Relaxed structures from a DFT study of a single Ru adatom on Co(0001) with a quarter monolayer of O

They can include metastable forms and reference structures, such as a clean host or a free molecule. Learned potentials proposed many of the starting structures, and made any amorphous part.

A clean slab (Co64O4, net moment 116 μB), relaxed in r2SCAN+rVV10 with the first 32 atoms held:
68
Lattice="9.8556 0 0 4.9278 8.5352 0 0 0 22.7" pbc="T T F"
Co 0 0 2
Co 2.464 0 2
Co 4.928 0 2
Co 7.392 0 2
Co 1.232 2.134 2
Co 3.696 2.134 2
Co 6.16 2.134 2
Co 8.624 2.134 2
Co 2.464 4.268 2
Co 4.928 4.268 2
Co 7.392 4.268 2
Co 9.856 4.268 2
Co 3.696 6.401 2
Co 6.16 6.401 2
Co 8.624 6.401 2
Co 11.088 6.401 2
Co 2.464 1.423 4.003
Co 4.928 1.423 4.003
Co 7.392 1.423 4.003
Co 9.856 1.423 4.003
Co 3.696 3.556 4.003
Co 6.16 3.556 4.003
Co 8.624 3.556 4.003
Co 11.088 3.556 4.003
Co 4.928 5.69 4.003
Co 7.392 5.69 4.003
Co 9.856 5.69 4.003
Co 12.319 5.69 4.003
Co 6.16 7.824 4.003
Co 8.624 7.824 4.003
Co 11.088 7.824 4.003
Co 13.551 7.824 4.003
Co 0 0 6.06
Co 4.928 0 6.06
Co 3.699 2.135 6.055
Co 6.157 2.135 6.055
Co 8.627 2.135 6.055
Co 11.085 2.135 6.055
Co 2.464 4.268 6.06
Co 4.928 4.264 6.055
Co 7.392 4.268 6.06
Co 9.856 4.264 6.055
Co 6.163 6.403 6.055
Co 8.621 6.403 6.055
Co 11.091 6.403 6.055
Co 13.548 6.403 6.055
Co 7.392 8.532 6.055
Co 12.32 8.532 6.055
Co 2.464 1.423 7.93
Co 7.392 1.423 7.93
Co 4.928 5.69 7.93
Co 9.856 5.69 7.93
Co 4.928 1.457 8.032
Co 9.856 1.457 8.032
Co 3.726 3.539 8.032
Co 6.13 3.539 8.032
Co 8.653 3.539 8.032
Co 11.058 3.539 8.032
Co 7.392 5.724 8.032
Co 12.32 5.724 8.032
Co 6.189 7.807 8.032
Co 8.594 7.807 8.032
Co 11.117 7.807 8.032
Co 13.522 7.807 8.032
O 0 0 9.166
O 4.928 0 9.166
O 2.464 4.268 9.166
O 7.392 4.268 9.166

A clean slab (Co64O4, net moment 110.7 μB), relaxed in RPBE with the first 32 atoms held:
68
Lattice="10.0624 0 0 5.0312 8.7143 0 0 0 23.1762" pbc="T T F"
Co 0 0 2.042
Co 2.516 0 2.042
Co 5.031 0 2.042
Co 7.547 0 2.042
Co 1.258 2.179 2.042
Co 3.773 2.179 2.042
Co 6.289 2.179 2.042
Co 8.805 2.179 2.042
Co 2.516 4.357 2.042
Co 5.031 4.357 2.042
Co 7.547 4.357 2.042
Co 10.062 4.357 2.042
Co 3.773 6.536 2.042
Co 6.289 6.536 2.042
Co 8.805 6.536 2.042
Co 11.32 6.536 2.042
Co 2.516 1.452 4.087
Co 5.031 1.452 4.087
Co 7.547 1.452 4.087
Co 10.062 1.452 4.087
Co 3.773 3.631 4.087
Co 6.289 3.631 4.087
Co 8.805 3.631 4.087
Co 11.32 3.631 4.087
Co 5.031 5.809 4.087
Co 7.547 5.809 4.087
Co 10.062 5.809 4.087
Co 12.578 5.809 4.087
Co 6.289 7.988 4.087
Co 8.805 7.988 4.087
Co 11.32 7.988 4.087
Co 13.836 7.988 4.087
Co 0 0 6.154
Co 5.031 0 6.154
Co 3.775 2.179 6.166
Co 6.288 2.179 6.166
Co 8.806 2.179 6.166
Co 11.319 2.179 6.166
Co 2.516 4.357 6.154
Co 5.031 4.356 6.166
Co 7.547 4.357 6.154
Co 10.062 4.356 6.166
Co 6.29 6.537 6.166
Co 8.803 6.537 6.166
Co 11.322 6.537 6.166
Co 13.834 6.537 6.166
Co 7.547 8.713 6.166
Co 12.578 8.713 6.166
Co 2.516 1.452 8.086
Co 7.547 1.452 8.086
Co 5.031 5.809 8.086
Co 10.062 5.809 8.086
Co 5.031 1.49 8.178
Co 10.062 1.49 8.178
Co 3.806 3.612 8.178
Co 6.256 3.612 8.178
Co 8.837 3.612 8.178
Co 11.287 3.612 8.178
Co 7.547 5.847 8.178
Co 12.578 5.847 8.178
Co 6.322 7.969 8.178
Co 8.772 7.969 8.178
Co 11.353 7.969 8.178
Co 13.803 7.969 8.178
O 0 0 9.306
O 5.031 0 9.306
O 2.516 4.357 9.306
O 7.547 4.357 9.306
